Relaxed structures from a DFT study of Se on N's site in Si3N4 (P63/m)

They can include metastable forms and reference structures, such as a clean host or a free molecule. Learned potentials proposed many of the starting structures, and made any amorphous part.

A periodic cell (N95SeSi72, net moment 1 μB), relaxed in HSE06:
168
Lattice="0 -13.173 0 11.4082 -6.5865 0 -3.8027 6.5865 11.6245" pbc="T T T"
N 8.683 -15.43 0.726
Si 10.031 -14.328 0.727
Si 6.494 -14.054 0.726
N 5.259 -12.824 0.725
N 1.369 -11.155 0.727
N 8.968 -11.201 0.725
Si -0.228 -10.488 0.727
Si 7.385 -10.495 0.724
N -0.003 -8.78 0.727
N 7.607 -8.786 0.725
N 4.816 -8.738 0.726
Si 1.583 -8.107 0.73
Si 9.195 -8.122 0.723
Si 6.236 -7.746 0.725
N 1.36 -6.391 0.728
N 9.037 -6.396 0.725
N 5.188 -4.792 0.727
Si 3.576 -4.207 0.727
N 0.898 -2.151 0.726
Se 4.038 -2.112 0.726
Si 2.175 -1.018 0.727
N 10.392 -17.591 2.186
Si 7.905 -15.901 2.223
N 6.448 -14.991 2.221
N 9.979 -13.389 2.185
N 2.259 -13.316 2.208
Si 5.165 -11.941 2.194
Si 9.791 -11.664 2.18
Si 2.182 -11.593 2.197
N 3.776 -10.936 2.185
N 6.581 -10.949 2.198
Si 4.008 -9.225 2.181
N 10.005 -8.572 2.194
N 2.427 -8.527 2.185
N 6.233 -6.823 2.196
Si 1.33 -5.47 2.201
Si 9.003 -5.455 2.182
Si 6.036 -5.111 2.191
N 2.778 -4.534 2.212
N -0.024 -4.404 2.185
N 7.616 -4.42 2.186
Si 0.171 -2.692 2.196
Si 5.426 -14.662 3.586
Si 10.049 -14.329 3.648
N 5.179 -12.939 3.615
N 8.972 -11.21 3.637
Si -0.225 -10.487 3.647
Si 7.397 -10.491 3.647
N 0.01 -8.781 3.634
N 4.818 -8.75 3.637
Si 9.193 -8.109 3.648
Si 6.232 -7.751 3.648
N 9.026 -6.386 3.64
N 5.192 -4.607 3.621
Si 3.596 -3.913 3.625
N 1.025 -2.197 3.626
N 3.816 -2.186 3.647
Si 2.417 -1.148 3.627
N 8.717 -15.425 3.673
N 1.371 -11.15 3.657
N 7.609 -8.783 3.667
Si 1.592 -8.113 3.65
N 1.358 -6.4 3.658
Si 5.174 -12.015 5.083
Si 2.205 -11.641 5.093
N 3.798 -10.971 5.089
N 6.581 -10.999 5.089
Si 4.013 -9.257 5.088
N 2.433 -8.548 5.101
N -1.413 -6.79 5.094
N 6.197 -6.787 5.089
Si 1.376 -5.436 5.095
Si 8.987 -5.432 5.09
Si -1.592 -5.066 5.087
Si 6.016 -5.061 5.085
N -0.001 -4.391 5.09
N 2.786 -4.419 5.078
N 7.606 -4.392 5.092
Si 0.217 -2.678 5.088
Si 7.831 -2.677 5.095
N -1.367 -1.972 5.091
N 6.251 -1.949 5.061
N 2.381 -0.197 5.08
N -1.016 2.168 5.099
N 8.634 -15.352 6.549
N 5.206 -12.97 6.529
N 1.375 -11.194 6.549
N 8.979 -11.197 6.533
Si -0.212 -10.496 6.549
Si 7.392 -10.498 6.537
N 0.004 -8.78 6.543
N 4.828 -8.762 6.531
N 7.607 -8.782 6.546
Si 9.199 -8.107 6.54
Si -1.377 -7.738 6.548
Si 6.227 -7.739 6.538
N 1.403 -6.381 6.549
N 9.013 -6.383 6.538
N 5.176 -4.61 6.534
Si 3.589 -3.909 6.529
N 1.028 -2.176 6.536
N 3.807 -2.193 6.527
Si 5.402 -1.522 6.515
Si 2.428 -1.149 6.53
Si 1.598 -8.105 6.56
Si 5.183 -12.022 7.981
N 3.804 -10.979 7.985
N 6.588 -11.008 7.983
Si 4.026 -9.264 7.984
N 2.447 -8.535 8.015
N -1.421 -6.784 7.998
N 6.191 -6.788 7.987
Si 1.374 -5.427 7.994
Si -1.596 -5.055 7.987
Si 6.012 -5.064 7.986
N -0.003 -4.384 7.987
N 2.78 -4.41 7.981
N 7.604 -4.391 7.989
Si 0.214 -2.671 7.986
Si 7.82 -2.678 7.991
N -1.366 -1.962 7.988
N 6.237 -1.971 7.975
N 2.394 -0.201 7.984
Si -2.427 1.152 7.988
Si 2.213 1.524 7.994
N -1.017 2.168 8.002
Si 7.38 -10.488 9.433
N 0.013 -8.773 9.43
N 4.914 -8.838 9.405
N 7.616 -8.782 9.447
Si 6.246 -7.742 9.432
N -2.431 -4.563 9.423
N 5.169 -4.623 9.437
Si 3.594 -3.903 9.425
N 1.017 -2.165 9.438
N 3.807 -2.196 9.407
Si -2.21 -1.526 9.436
Si 5.39 -1.523 9.421
Si 2.431 -1.164 9.425
N -2.445 0.186 9.424
N 5.222 0.199 9.432
Si 1.623 -8.075 9.49
Si -1.387 -7.735 9.451
N 1.378 -6.352 9.461
N 1.389 1.979 9.458
Si -0.207 2.674 9.454
N -2.778 4.39 9.452
Si 5.2 -12.043 10.892
N 3.813 -11.007 10.891
N 6.589 -11.005 10.893
Si 4.102 -9.315 10.854
N 2.645 -8.405 10.856
N 6.176 -6.802 10.894
N -1.543 -6.73 10.87
Si 1.362 -5.354 10.882
Si 5.987 -5.077 10.895
Si -1.62 -5.006 10.882
N 2.779 -4.362 10.875
N 7.581 -4.404 10.893
N -0.026 -4.349 10.891
Si 7.776 -2.691 10.881
Si 0.206 -2.639 10.895
N 6.202 -1.986 10.877
N -1.375 -1.94 10.899
N 2.43 -0.236 10.879
Si -2.473 1.117 10.88
Si 2.233 1.475 10.887
N -1.025 2.053 10.867

A periodic cell (N95SeSi72, charge +1), relaxed in HSE06:
168
Lattice="0 -13.173 0 11.4082 -6.5865 0 -3.8027 6.5865 11.6245" pbc="T T T"
Si 11.162 -17.033 0.728
N 8.611 -15.327 0.723
Si 5.375 -14.696 0.721
Si 10.013 -14.303 0.724
N 5.161 -12.98 0.716
N 1.321 -11.198 0.729
N 9.035 -10.978 0.723
Si 7.265 -10.602 0.719
N 7.501 -8.911 0.723
Si 9.185 -8.885 0.726
N 4.802 -8.768 0.728
N -0.011 -8.741 0.727
Si 1.595 -8.115 0.732
Si 6.212 -7.76 0.726
Se 9.616 -6.602 0.728
N 1.453 -6.397 0.734
N 5.186 -4.619 0.728
Si 3.6 -3.908 0.732
N 1.008 -2.188 0.728
N 3.789 -2.195 0.729
Si 2.407 -1.151 0.728
N 10.363 -17.442 2.237
Si 7.806 -15.813 2.178
N 6.219 -15.133 2.171
N 2.373 -13.373 2.182
N 9.956 -13.345 2.166
Si 5.122 -12.055 2.179
Si 2.173 -11.647 2.182
Si 9.847 -11.621 2.209
N 6.568 -11.092 2.192
N 3.772 -10.982 2.174
Si 3.998 -9.269 2.183
N 2.416 -8.57 2.188
N 6.232 -6.801 2.169
Si 1.424 -5.459 2.182
Si 6.008 -5.076 2.181
N 0.044 -4.433 2.175
N 2.799 -4.411 2.182
N 7.59 -4.368 2.197
Si 0.264 -2.729 2.208
N 10.018 -8.797 2.258
Si 8.996 -5.305 2.382
N 8.615 -15.326 3.63
Si 5.386 -14.703 3.63
Si 10.013 -14.299 3.634
N 5.17 -12.986 3.63
N 1.359 -11.19 3.645
N 8.974 -11.213 3.64
Si 7.386 -10.52 3.627
N 4.821 -8.767 3.625
N 7.599 -8.8 3.612
Si 1.601 -8.096 3.644
Si 9.196 -8.142 3.649
Si 6.226 -7.749 3.63
N 1.437 -6.378 3.638
N 5.179 -4.626 3.631
Si 3.596 -3.914 3.638
N 1.028 -2.174 3.647
N 3.799 -2.2 3.632
Si 2.427 -1.148 3.639
Si -0.2 -10.437 3.677
N 0.001 -8.73 3.658
N 9.045 -6.39 3.712
Si 5.172 -12.022 5.064
Si 2.206 -11.649 5.092
N 3.799 -10.976 5.081
N 6.579 -11.003 5.073
Si 4.016 -9.262 5.085
N 2.433 -8.559 5.09
N -1.414 -6.78 5.091
N 6.203 -6.794 5.077
Si 1.384 -5.428 5.085
Si -1.592 -5.06 5.095
Si 6.021 -5.068 5.083
N 0.001 -4.389 5.08
N 2.785 -4.408 5.086
N 7.619 -4.395 5.091
Si 0.212 -2.675 5.098
Si 7.82 -2.672 5.084
N -1.374 -1.975 5.105
N 6.229 -1.984 5.074
N 2.389 -0.201 5.091
N -1.018 2.2 5.114
Si 9.005 -5.431 5.155
N 8.625 -15.343 6.535
N 5.217 -12.976 6.501
N 8.977 -11.194 6.538
Si 7.394 -10.489 6.517
N 4.826 -8.76 6.534
N 7.609 -8.776 6.523
Si 1.594 -8.105 6.538
Si -1.38 -7.735 6.54
Si 6.227 -7.738 6.534
N 1.407 -6.382 6.531
N 5.18 -4.611 6.528
Si 3.591 -3.912 6.535
N 1.022 -2.176 6.547
N 3.802 -2.196 6.541
Si 5.395 -1.529 6.523
Si 2.422 -1.154 6.542
N 1.378 -11.2 6.55
Si -0.204 -10.486 6.563
N 0.003 -8.773 6.552
Si 9.202 -8.109 6.555
N 9.026 -6.383 6.584
Si 5.199 -12.019 7.927
N 3.815 -10.981 7.989
N 6.584 -10.973 7.967
Si 4.017 -9.258 7.985
N 2.429 -8.562 7.989
N -1.416 -6.785 7.992
N 6.193 -6.781 7.981
Si 1.368 -5.437 7.98
Si -1.599 -5.06 7.991
Si 6.015 -5.06 7.976
N -0.004 -4.39 7.99
N 2.779 -4.423 7.984
N 7.609 -4.388 8.003
Si 0.214 -2.678 7.997
Si 7.818 -2.672 7.983
N -1.37 -1.977 8.001
N 6.229 -1.979 7.972
N 2.4 -0.209 7.999
Si -2.414 1.163 8.021
Si 2.219 1.517 7.995
N -1.016 2.184 8.008
Si 7.404 -10.437 9.403
N 4.813 -8.74 9.44
N 7.606 -8.73 9.42
Si 1.585 -8.113 9.434
Si -1.375 -7.733 9.442
Si 6.21 -7.712 9.44
N 1.368 -6.397 9.423
N -2.445 -4.602 9.437
N 5.172 -4.627 9.43
Si 3.582 -3.937 9.433
Si 5.392 -1.557 9.428
Si -2.201 -1.511 9.445
Si 2.423 -1.164 9.447
N 5.242 0.195 9.37
N 1.378 1.96 9.449
N -2.774 4.414 9.434
N -0.002 -8.784 9.452
N 1.019 -2.182 9.456
N 3.795 -2.215 9.457
N -2.364 0.207 9.46
Si -0.204 2.676 9.453
Si 5.193 -11.892 10.699
N 6.559 -10.855 10.843
N 6.214 -2.211 10.819
N 3.787 -10.954 10.882
Si 4.003 -9.226 10.893
N 2.417 -8.544 10.895
N -1.43 -6.786 10.9
N 6.153 -6.758 10.907
Si 1.319 -5.468 10.876
Si -1.631 -5.06 10.899
Si 6.044 -5.034 10.863
N 2.765 -4.506 10.869
N -0.031 -4.396 10.898
N 7.65 -4.432 10.907
Si 0.195 -2.683 10.898
N -1.387 -1.984 10.9
N 2.43 -0.215 10.908
Si -2.378 1.129 10.913
Si 2.206 1.51 10.899
N -1.004 2.176 10.908
Si -3.539 3.859 10.872

A periodic cell (N95SeSi72, charge +2, net moment 1 μB), relaxed in HSE06:
168
Lattice="0 -13.173 0 11.4082 -6.5865 0 -3.8027 6.5865 11.6245" pbc="T T T"
N 8.665 -15.373 0.728
Si 5.852 -14.445 0.726
Si 10.046 -14.32 0.729
N 5.325 -12.851 0.725
N 1.376 -11.155 0.727
N 8.956 -11.222 0.727
Si -0.227 -10.486 0.729
Si 7.391 -10.485 0.724
N 0 -8.782 0.732
N 7.606 -8.782 0.72
N 4.817 -8.731 0.727
Si 1.589 -8.126 0.729
Si 9.188 -8.116 0.724
Si 6.238 -7.744 0.724
N 1.368 -6.404 0.727
N 9.043 -6.392 0.726
N 5.222 -4.773 0.725
Si 3.578 -4.432 0.726
Se 3.803 -2.195 0.731
N 0.861 -2.136 0.725
Si 1.978 -0.882 0.726
N 10.397 -17.586 2.187
Si 7.913 -15.886 2.204
N 6.381 -15.058 2.208
N 9.994 -13.384 2.187
N 2.245 -13.291 2.208
Si 5.196 -11.946 2.205
Si 9.783 -11.666 2.184
Si 2.196 -11.55 2.204
N 6.592 -10.952 2.195
N 3.803 -10.946 2.177
Si 4.019 -9.226 2.184
N 9.992 -8.574 2.195
N 2.426 -8.549 2.187
N 6.233 -6.819 2.195
Si 1.3 -5.496 2.204
Si 9.014 -5.454 2.184
Si 6.07 -5.113 2.205
N 2.783 -4.583 2.208
N -0.027 -4.406 2.177
N 7.632 -4.406 2.177
Si 0.143 -2.699 2.205
N 3.803 -2.195 3.474
Si 5.428 -14.662 3.617
N 5.19 -12.951 3.619
N 8.973 -11.213 3.641
N 0 -8.782 3.648
N 4.817 -8.75 3.641
N 9.027 -6.382 3.64
N 5.203 -4.605 3.619
Si 3.602 -3.956 3.617
N 1.016 -2.202 3.619
Si 2.379 -1.141 3.617
N 8.678 -15.381 3.659
Si 10.046 -14.321 3.652
N 1.377 -11.14 3.659
Si -0.226 -10.486 3.652
Si 7.401 -10.488 3.652
N 7.606 -8.782 3.665
Si 1.588 -8.126 3.652
Si 9.185 -8.106 3.652
Si 6.23 -7.752 3.652
N 1.354 -6.411 3.659
Si 5.18 -12.011 5.092
Si 2.21 -11.64 5.091
N 3.801 -10.975 5.086
N 6.583 -10.999 5.09
Si 4.013 -9.258 5.092
N 2.426 -8.559 5.103
N -1.406 -6.792 5.103
N 6.197 -6.788 5.09
Si 1.371 -5.439 5.091
Si 8.989 -5.432 5.092
Si -1.594 -5.069 5.092
Si 6.022 -5.067 5.092
N -0.001 -4.393 5.086
N 2.787 -4.416 5.064
N 7.608 -4.391 5.086
Si 0.207 -2.681 5.092
Si 7.828 -2.68 5.091
N -1.371 -1.972 5.09
N 6.234 -1.965 5.064
N 2.388 -0.205 5.064
N -1.02 2.178 5.102
N 8.624 -15.347 6.545
N 5.206 -12.971 6.532
N 1.374 -11.204 6.545
N 8.979 -11.205 6.539
Si 7.394 -10.498 6.541
N 4.82 -8.759 6.539
N 7.606 -8.782 6.546
Si 9.197 -8.108 6.541
Si 6.226 -7.741 6.541
N 1.411 -6.382 6.545
N 9.018 -6.381 6.538
N 5.177 -4.609 6.532
Si 3.592 -3.914 6.522
N 1.025 -2.179 6.533
N 3.803 -2.195 6.471
Si 5.396 -1.519 6.522
Si 2.42 -1.153 6.522
Si -0.211 -10.501 6.553
N 0 -8.782 6.597
Si 1.594 -8.105 6.553
Si -1.383 -7.74 6.553
Si 5.186 -12.021 7.986
N 3.805 -10.979 7.991
N 6.585 -11.003 7.987
Si 4.025 -9.267 7.988
N 2.429 -8.555 8.013
N -1.411 -6.792 8.013
N 6.192 -6.787 7.987
Si 1.379 -5.423 7.984
Si -1.592 -5.053 7.988
Si 6.01 -5.067 7.986
N 0.001 -4.388 7.991
N 2.782 -4.408 7.975
N 7.603 -4.391 7.991
Si 0.212 -2.671 7.986
Si 7.81 -2.681 7.984
N -1.368 -1.969 7.987
N 6.229 -1.973 7.975
N 2.397 -0.205 7.975
Si -2.433 1.148 7.988
Si 2.22 1.517 7.984
N -1.017 2.174 8.013
Si 7.38 -10.486 9.433
N 4.875 -8.796 9.422
N 7.605 -8.782 9.45
Si 6.243 -7.735 9.433
N -2.425 -4.553 9.422
N 5.17 -4.622 9.436
Si 3.599 -3.901 9.418
N 1.018 -2.166 9.437
N 3.803 -2.195 9.391
Si -2.214 -1.539 9.433
Si 5.382 -1.52 9.418
Si 2.428 -1.166 9.418
N -2.45 0.177 9.421
N 5.221 0.202 9.436
Si 1.624 -8.076 9.46
Si -1.423 -7.728 9.46
N 1.392 -6.364 9.455
N 1.398 1.977 9.455
Si -0.201 2.632 9.46
N -2.79 4.387 9.456
N 0 -8.782 9.603
Si 5.211 -12.041 10.894
N 3.829 -10.994 10.9
N 6.594 -11.001 10.897
Si 4.11 -9.3 10.875
N 2.576 -8.473 10.869
N 6.189 -6.796 10.897
N -1.556 -6.705 10.869
Si 1.394 -5.36 10.87
Si 5.98 -5.079 10.894
Si -1.606 -4.964 10.875
N 0.001 -4.36 10.9
N 2.79 -4.365 10.876
N 7.578 -4.405 10.9
Si 7.747 -2.699 10.87
Si 0.217 -2.639 10.894
N -1.375 -1.962 10.897
N 6.188 -1.988 10.876
N 2.431 -0.234 10.876
Si -2.503 1.091 10.875
Si 2.267 1.473 10.87
N -1.02 2.005 10.869

A periodic cell (N95SeSi72, charge -3), relaxed in HSE06:
168
Lattice="0 -13.173 0 11.4082 -6.5865 0 -3.8027 6.5865 11.6245" pbc="T T T"
N 8.602 -15.349 0.734
Si 5.343 -14.752 0.723
Si 10.017 -14.325 0.734
N 5.184 -12.997 0.733
N 1.352 -11.224 0.715
Si -0.234 -10.507 0.727
N 4.889 -8.85 0.717
N -0.031 -8.798 0.707
N 7.628 -8.814 0.714
Si 1.558 -8.075 0.733
Si 9.204 -8.108 0.728
Si 6.255 -7.75 0.74
N 1.31 -6.384 0.695
N 9.017 -6.384 0.71
N 5.19 -4.416 0.653
Si 3.419 -3.981 0.665
N 3.74 -2.212 0.698
N 0.99 -2.115 0.719
Si 2.413 -1.136 0.725
N 9.042 -11.191 0.755
Si 7.433 -10.531 0.755
N 10.342 -17.6 2.167
Si 7.767 -15.878 2.179
N 6.2 -15.131 2.18
N 2.392 -13.356 2.179
N 9.985 -13.377 2.18
Si 5.176 -12.038 2.185
Si 2.215 -11.624 2.173
Si 9.972 -11.638 2.186
N 6.618 -11.054 2.192
N 3.811 -10.969 2.178
Si 3.998 -9.22 2.18
N 2.305 -8.731 2.179
N 10.037 -8.55 2.181
N 6.465 -6.81 2.182
Se 3.828 -6.428 2.184
Si 8.888 -5.436 2.174
Si 1.877 -5.201 2.183
Si 5.801 -5.107 2.182
N 0.145 -4.361 2.185
N 7.513 -4.405 2.178
Si 0.224 -2.667 2.182
N 8.603 -15.349 3.623
Si 5.343 -14.753 3.638
Si 10.018 -14.324 3.624
N 5.187 -12.997 3.636
N 1.354 -11.224 3.629
N 9.04 -11.191 3.618
Si -0.233 -10.507 3.606
Si 7.431 -10.529 3.63
N 4.89 -8.853 3.643
N -0.03 -8.797 3.641
Si 1.559 -8.073 3.624
Si 9.203 -8.108 3.634
Si 6.254 -7.749 3.624
N 9.016 -6.385 3.638
N 0.989 -2.115 3.645
Si 2.412 -1.137 3.633
N 7.626 -8.813 3.66
N 1.308 -6.382 3.669
N 5.191 -4.415 3.711
Si 3.419 -3.982 3.699
N 3.74 -2.213 3.66
Si 5.186 -12.036 5.074
Si 2.211 -11.651 5.074
N 3.807 -10.987 5.086
N 6.614 -11.041 5.082
Si 4.019 -9.269 5.071
N 2.429 -8.569 5.077
N -1.443 -6.791 5.089
N 6.186 -6.773 5.077
Si 1.37 -5.447 5.084
Si 8.979 -5.435 5.08
Si -1.576 -5.061 5.082
Si 5.998 -5.02 5.082
N 0 -4.376 5.12
N 7.613 -4.386 5.107
Si 0.213 -2.669 5.09
Si 7.809 -2.67 5.08
N -1.374 -1.964 5.096
N 6.23 -1.952 5.099
N 2.398 -0.199 5.099
N -1.021 2.163 5.067
N 2.764 -4.435 5.253
N 8.622 -15.345 6.539
N 5.21 -12.969 6.541
N 1.381 -11.199 6.525
N 8.986 -11.193 6.539
Si -0.207 -10.499 6.498
Si 7.397 -10.502 6.532
N 0 -8.784 6.522
N 4.824 -8.763 6.534
N 7.595 -8.781 6.539
Si 1.595 -8.102 6.526
Si 9.191 -8.109 6.54
Si -1.381 -7.739 6.532
Si 6.217 -7.726 6.526
N 9.007 -6.387 6.533
Si 5.396 -1.521 6.545
Si 2.428 -1.155 6.545
N 1.381 -6.39 6.57
N 5.197 -4.603 6.58
Si 3.605 -3.917 6.614
N 1.014 -2.157 6.55
N 3.807 -2.194 6.578
N -1.011 2.168 7.931
Si 5.184 -12.019 7.986
N 3.811 -10.975 7.975
N 6.591 -11.003 7.987
Si 4.015 -9.258 7.986
N 2.433 -8.553 7.985
N -1.413 -6.787 7.986
N 6.19 -6.792 7.994
Si 1.384 -5.433 8.006
Si -1.586 -5.061 7.988
Si 6.028 -5.063 8.013
N 0.004 -4.385 8.004
N 7.618 -4.389 8
Si 0.211 -2.669 7.999
Si 7.822 -2.674 7.993
N -1.38 -1.975 7.994
N 6.234 -1.968 7.999
N 2.398 -0.203 7.998
Si -2.415 1.15 7.986
Si 2.22 1.522 7.977
N 2.79 -4.416 8.06
Si 7.393 -10.499 9.443
N 0.004 -8.779 9.406
N 4.819 -8.763 9.441
N 7.602 -8.786 9.441
Si 1.593 -8.104 9.438
Si -1.374 -7.739 9.44
Si 6.222 -7.741 9.448
N -2.429 -4.614 9.437
Si 5.392 -1.522 9.45
N -2.419 0.192 9.42
N 5.208 0.203 9.435
N 1.393 1.984 9.409
Si -0.198 2.671 9.375
N -2.784 4.427 9.44
N 1.401 -6.382 9.456
N 5.192 -4.605 9.465
Si 3.601 -3.918 9.493
N 1.016 -2.17 9.452
N 3.797 -2.194 9.468
Si -2.211 -1.52 9.455
Si 2.416 -1.141 9.464
N -1.037 2.15 10.735
Si 5.175 -12.021 10.892
N 3.809 -10.973 10.872
N 6.583 -11.01 10.883
Si 4.004 -9.256 10.902
N 2.427 -8.538 10.886
N -1.408 -6.783 10.883
N 6.165 -6.794 10.894
Si 1.381 -5.45 10.921
Si -1.595 -5.063 10.895
Si 6.035 -5.063 10.917
N 2.811 -4.456 10.934
N 0.002 -4.399 10.893
N 7.61 -4.377 10.877
Si 0.214 -2.681 10.913
Si 7.822 -2.671 10.899
N -1.378 -1.987 10.904
N 6.235 -1.961 10.892
N 2.385 -0.186 10.913
Si -2.43 1.137 10.906
Si 2.194 1.566 10.906

A periodic cell (N95SeSi72, charge -2, net moment 1 μB), relaxed in HSE06:
168
Lattice="0 -13.173 0 11.4082 -6.5865 0 -3.8027 6.5865 11.6245" pbc="T T T"
N 8.629 -15.353 0.717
Si 5.384 -14.724 0.72
Si 10.035 -14.323 0.714
N 5.214 -12.974 0.714
N 1.374 -11.223 0.724
N 8.962 -11.214 0.712
Si -0.213 -10.534 0.733
Si 7.385 -10.5 0.706
N -0.037 -8.831 0.718
N 4.861 -8.82 0.727
N 7.611 -8.789 0.709
Si 1.539 -8.126 0.726
Si 9.203 -8.116 0.728
Si 6.236 -7.736 0.731
N 1.055 -6.46 0.663
N 9.034 -6.39 0.72
N 5.383 -4.39 0.693
N 1.011 -2.176 0.734
N 3.799 -2.206 0.714
Si 2.438 -1.177 0.734
Si 3.653 -4.01 0.961
Se 3.573 -6.206 1.821
N 10.41 -17.636 2.188
Si 7.823 -15.844 2.175
N 6.253 -15.108 2.181
N 2.385 -13.375 2.181
N 9.94 -13.395 2.18
Si 5.186 -12.023 2.167
Si 2.211 -11.652 2.184
Si 9.798 -11.668 2.172
N 3.805 -10.983 2.18
N 6.589 -10.999 2.168
Si 3.988 -9.26 2.17
N 2.322 -8.71 2.187
N 10.035 -8.566 2.183
N 6.348 -6.779 2.176
Si 1.374 -5.507 2.161
Si 8.989 -5.451 2.186
Si 6.039 -5.034 2.173
N -0.035 -4.407 2.181
N 7.654 -4.386 2.191
Si 0.218 -2.709 2.184
Si 3.621 -3.882 3.407
N 8.62 -15.354 3.639
Si 5.404 -14.683 3.636
Si 10.015 -14.329 3.636
N 5.231 -12.95 3.631
N 1.37 -11.219 3.645
N 8.967 -11.214 3.635
Si -0.22 -10.531 3.644
Si 7.39 -10.504 3.627
N -0.047 -8.823 3.647
N 7.608 -8.792 3.64
N 4.819 -8.749 3.614
Si 1.534 -8.147 3.634
Si 9.202 -8.117 3.636
Si 6.242 -7.73 3.618
N 5.288 -4.487 3.644
N 1.018 -2.167 3.634
Si 2.431 -1.146 3.639
N 1.206 -6.453 3.662
N 9.033 -6.393 3.65
N 3.817 -2.139 3.685
Si 1.386 -5.432 5.032
N 2.81 -4.435 4.977
Si 5.18 -12.013 5.081
Si 2.206 -11.649 5.096
N 3.8 -10.97 5.083
N 6.581 -10.99 5.088
Si 4.008 -9.252 5.067
N 2.416 -8.566 5.077
N -1.445 -6.794 5.096
N 6.2 -6.78 5.072
Si 8.999 -5.44 5.102
Si -1.59 -5.067 5.083
Si 6.034 -5.039 5.068
N -0.002 -4.387 5.091
N 7.636 -4.392 5.116
Si 0.218 -2.678 5.084
Si 7.824 -2.676 5.09
N -1.374 -1.977 5.096
N 6.255 -1.945 5.095
N 2.381 -0.195 5.1
N -1.005 2.156 5.114
N 8.632 -15.355 6.55
N 5.206 -12.966 6.536
N 8.979 -11.198 6.54
Si 7.394 -10.493 6.537
N -0.001 -8.774 6.545
N 4.817 -8.754 6.522
N 7.603 -8.777 6.539
Si 1.59 -8.092 6.528
Si 9.199 -8.108 6.548
Si -1.385 -7.738 6.543
Si 6.221 -7.731 6.522
N 1.415 -6.369 6.517
N 5.185 -4.609 6.521
Si 3.588 -3.925 6.452
N 1.019 -2.172 6.543
N 3.801 -2.201 6.532
Si 5.393 -1.524 6.532
Si 2.426 -1.155 6.542
N 1.374 -11.194 6.552
Si -0.212 -10.492 6.572
N 9.024 -6.385 6.557
N 2.787 -4.406 7.944
Si 5.181 -12.018 7.989
N 3.801 -10.977 7.978
N 6.587 -10.996 7.991
Si 4.011 -9.26 7.977
N 2.429 -8.548 7.979
N -1.409 -6.79 7.997
N 6.191 -6.787 7.976
Si 1.387 -5.427 7.966
Si -1.588 -5.064 7.992
Si 6.01 -5.058 7.975
N 0.001 -4.387 7.989
N 7.606 -4.392 7.992
Si 0.212 -2.672 7.995
Si 7.818 -2.678 7.996
N -1.375 -1.97 8.002
N 6.23 -1.974 7.988
N 2.39 -0.202 7.997
Si -2.414 1.16 8.01
Si 2.204 1.526 8.003
N -1.011 2.179 8.033
Si 7.4 -10.494 9.445
N 4.828 -8.77 9.421
N 7.605 -8.776 9.442
Si 1.594 -8.105 9.44
Si 6.216 -7.737 9.43
N 1.404 -6.377 9.422
N -2.424 -4.614 9.442
N 5.169 -4.609 9.424
Si 3.583 -3.91 9.409
N 3.795 -2.191 9.438
Si 5.392 -1.529 9.441
N 5.219 0.196 9.434
N -2.785 4.415 9.447
N 0.003 -8.787 9.454
Si -1.374 -7.747 9.452
N 1.015 -2.171 9.451
Si -2.21 -1.507 9.459
Si 2.416 -1.143 9.456
N -2.396 0.213 9.453
N 1.384 1.98 9.457
Si -0.219 2.664 9.532
N 3.859 -10.975 10.847
Si 5.207 -12.031 10.89
N 6.612 -11.027 10.89
Si 4.026 -9.255 10.888
N 2.454 -8.526 10.877
N -1.415 -6.799 10.9
N 6.135 -6.796 10.872
Si 1.379 -5.44 10.887
Si -1.594 -5.078 10.899
Si 6.001 -5.069 10.884
N -0.005 -4.397 10.89
N 2.78 -4.415 10.868
N 7.585 -4.38 10.874
Si 0.211 -2.681 10.907
Si 7.819 -2.677 10.903
N -1.378 -1.972 10.91
N 6.231 -1.97 10.893
N 2.392 -0.188 10.907
Si -2.446 1.153 10.935
Si 2.258 1.562 10.901
N -1.018 2.156 10.992
